Relaxed structures: Imm2 Cu2SnTe3(010) on C2/m NbSb2(20-1)

5 cells of Cu2SnTe3(010) on 5 of NbSb2(20-1), with [101] along [112]; the film is strained by +3.4% and −1.6% in the plane and −1.0% along its normal. The learned potential PET-MAD placed the film on the substrate, for up to three pairs of terminations. DFT then relaxed up to 6 Å on each side of the interface, with the rest of the substrate held and the rest of the film rigid, and the same atoms of each slab alone.

The interface (20 Cu, 30 Nb, 60 Sb, 10 Sn and 30 Te atoms), relaxed in r2SCAN+rVV10:
150
Lattice="1.8289 7.3045 0 -16.4603 7.3045 0 0 0 40.32" pbc="T T F"
Sb -14.637 6.521 6.99
Sb -10.979 6.521 6.99
Sb -7.321 6.521 6.99
Sb -3.663 6.521 6.99
Sb -0.005 6.521 6.99
Sb -3.662 2.414 7.241
Sb -0.004 2.414 7.241
Sb -12.807 9.719 7.241
Sb -9.149 9.719 7.241
Sb -5.491 9.719 7.241
Nb -9.152 4.524 8.061
Nb -5.494 4.524 8.061
Nb -1.836 4.524 8.061
Nb -14.639 11.829 8.061
Nb -10.981 11.829 8.061
Nb -0.005 0.125 9.158
Nb -12.807 7.429 9.158
Nb -9.149 7.429 9.158
Nb -5.491 7.429 9.158
Nb -1.834 7.429 9.158
Sb -1.835 2.211 9.705
Sb -14.638 9.515 9.705
Sb -10.98 9.515 9.705
Sb -7.322 9.515 9.705
Sb -3.664 9.515 9.705
Sb -10.978 5.36 10.09
Sb -7.32 5.359 10.09
Sb -3.662 5.359 10.09
Sb -0.004 5.359 10.09
Sb -12.806 12.664 10.09
Sb -12.802 7.257 12.066
Sb -9.145 7.257 12.066
Sb -5.487 7.257 12.066
Sb -1.829 7.257 12.066
Sb -14.631 14.561 12.066
Sb -5.487 3.098 12.386
Sb -1.829 3.098 12.386
Sb -14.631 10.402 12.386
Sb -10.973 10.402 12.386
Sb -7.316 10.402 12.386
Nb -10.974 5.181 13.021
Nb -7.316 5.181 13.021
Nb -3.658 5.181 13.021
Nb 0 5.181 13.021
Nb -12.802 12.485 13.021
Nb -14.631 8.114 14.174
Nb -10.973 8.114 14.174
Nb -7.316 8.114 14.174
Nb -3.658 8.114 14.174
Nb 0 8.114 14.174
Sb -3.658 2.892 14.809
Sb 0 2.892 14.809
Sb -12.802 10.197 14.809
Sb -9.145 10.197 14.809
Sb -5.487 10.197 14.809
Sb -12.802 6.038 15.129
Sb -9.145 6.038 15.129
Sb -5.487 6.038 15.129
Sb -1.829 6.038 15.129
Sb -14.631 13.342 15.129
Sb -14.643 7.929 17.098
Sb -10.977 7.922 17.118
Sb -0.013 7.94 17.124
Sb -7.309 7.899 17.163
Sb -3.647 7.939 17.159
Sb -3.655 3.75 17.54
Sb -0.029 3.785 17.464
Sb -12.811 11.065 17.476
Sb -9.126 11.075 17.518
Sb -7.326 3.741 17.562
Nb -12.847 5.853 18.086
Nb -9.139 5.856 18.138
Nb -5.466 5.861 18.073
Nb -1.814 5.887 18.077
Nb -14.641 13.157 18.075
Nb -0.024 1.477 19.154
Nb -12.841 8.777 19.165
Nb -9.156 8.792 19.221
Nb -5.48 8.731 19.322
Nb -1.804 8.777 19.285
Sb -1.746 3.585 19.948
Sb -14.635 10.861 19.904
Sb -11.029 10.873 19.922
Sb -5.5 3.611 19.99
Sb -11.037 6.82 20.096
Sb -7.354 10.852 20.117
Sb -7.313 6.647 20.244
Sb -3.633 6.65 20.233
Sb 0.045 6.743 20.176
Sb -14.708 6.806 20.162
Cu -3.241 4.932 22.14
Te -9.29 8.696 22.058
Te -3.427 2.3 22.208
Te -5.465 9.118 22.226
Te 0.969 4.548 22.496
Cu -5.532 3.693 22.584
Cu -13.36 13.298 22.608
Cu -11.163 6.975 22.701
Cu -7.552 10.592 22.669
Te -11.017 12.352 22.721
Sn -8.932 5.745 24.033
Sn -4.676 7.12 24.336
Te -2.119 5.699 24.444
Sn -0.56 8.134 24.453
Sn -14.745 9.929 24.496
Te -16.036 7.375 24.599
Te -12.182 8.504 24.625
Te -6.176 4.744 24.74
Sn -10.695 10.891 25.035
Te -7.968 10.413 25.157
Cu -5.446 3.13 26.725
Cu -1.535 4.519 26.704
Te -2.98 2.388 26.757
Te -9.197 6.772 26.777
Cu -13.958 13.288 26.771
Te 0.986 3.945 26.863
Cu -11.67 7.37 26.86
Te -5.072 8.343 26.857
Cu -7.577 8.669 27.031
Te -11.481 12.71 26.966
Te -6.115 4.672 28.658
Te -2.091 6.133 28.658
Te -16.357 7.594 28.658
Te -12.333 9.055 28.658
Te -8.309 10.516 28.658
Cu -8.608 5.262 28.787
Cu -4.584 6.723 28.787
Cu -0.561 8.184 28.787
Cu -14.826 9.645 28.787
Cu -10.803 11.106 28.787
Te -2.901 2.208 30.946
Te -9.119 6.59 30.946
Te -5.096 8.051 30.946
Te -15.338 10.973 30.946
Te -11.314 12.434 30.946
Sn -5.561 3.24 30.987
Sn -1.537 4.7 30.987
Sn -11.779 7.622 30.987
Sn -7.755 9.083 30.987
Sn -13.973 13.466 30.987
Cu -8.452 4.835 32.617
Cu -4.428 6.296 32.617
Cu -0.405 7.757 32.617
Cu -14.67 9.218 32.617
Cu -10.647 10.679 32.617
Te -6.067 4.531 33.354
Te -2.043 5.992 33.354
Te -16.309 7.453 33.354
Te -12.285 8.914 33.354
Te -8.262 10.375 33.354

The strained slab of Imm2 Cu2SnTe3(010) alone (20 Cu, 10 Sn and 30 Te atoms), relaxed in r2SCAN+rVV10:
60
Lattice="1.8289 7.3045 0 -16.4603 7.3045 0 0 0 25.6" pbc="T T F"
Te -2.985 2.356 7.238
Te -9.203 6.74 7.238
Te -5.179 8.2 7.238
Te -15.421 11.122 7.238
Te -11.398 12.583 7.238
Cu -5.363 2.634 7.983
Cu -1.34 4.095 7.982
Cu -11.582 7.017 7.983
Cu -7.558 8.478 7.983
Cu -13.776 12.861 7.983
Te -6.039 4.387 9.641
Sn -8.701 5.432 9.595
Te -2.015 5.848 9.641
Sn -4.677 6.892 9.595
Te -16.28 7.309 9.641
Sn -0.653 8.353 9.595
Te -12.257 8.77 9.641
Sn -14.919 9.814 9.595
Te -8.233 10.231 9.642
Sn -10.895 11.275 9.595
Cu -5.518 3.065 11.792
Cu -1.494 4.525 11.792
Cu -11.736 7.447 11.792
Cu -7.712 8.908 11.792
Cu -13.931 13.291 11.792
Te -3.025 2.479 11.92
Te -9.243 6.862 11.92
Te -5.219 8.323 11.92
Te -15.461 11.245 11.92
Te -11.438 12.705 11.92
Te -6.141 4.666 13.695
Te -2.117 6.127 13.695
Te -16.383 7.588 13.695
Te -12.359 9.049 13.695
Te -8.335 10.51 13.695
Cu -8.634 5.256 13.825
Cu -4.61 6.717 13.825
Cu -0.587 8.178 13.825
Cu -14.852 9.639 13.825
Cu -10.829 11.1 13.825
Te -2.927 2.201 15.984
Sn -5.586 3.233 16.025
Sn -1.563 4.694 16.025
Te -9.145 6.584 15.984
Sn -11.805 7.616 16.025
Te -5.122 8.045 15.984
Sn -7.781 9.077 16.025
Te -15.364 10.967 15.984
Te -11.34 12.428 15.984
Sn -13.999 13.46 16.025
Cu -8.478 4.829 17.655
Cu -4.454 6.29 17.655
Cu -0.431 7.751 17.655
Cu -14.696 9.212 17.655
Cu -10.673 10.672 17.655
Te -6.093 4.525 18.392
Te -2.069 5.986 18.392
Te -16.335 7.447 18.392
Te -12.311 8.908 18.392
Te -8.288 10.369 18.392
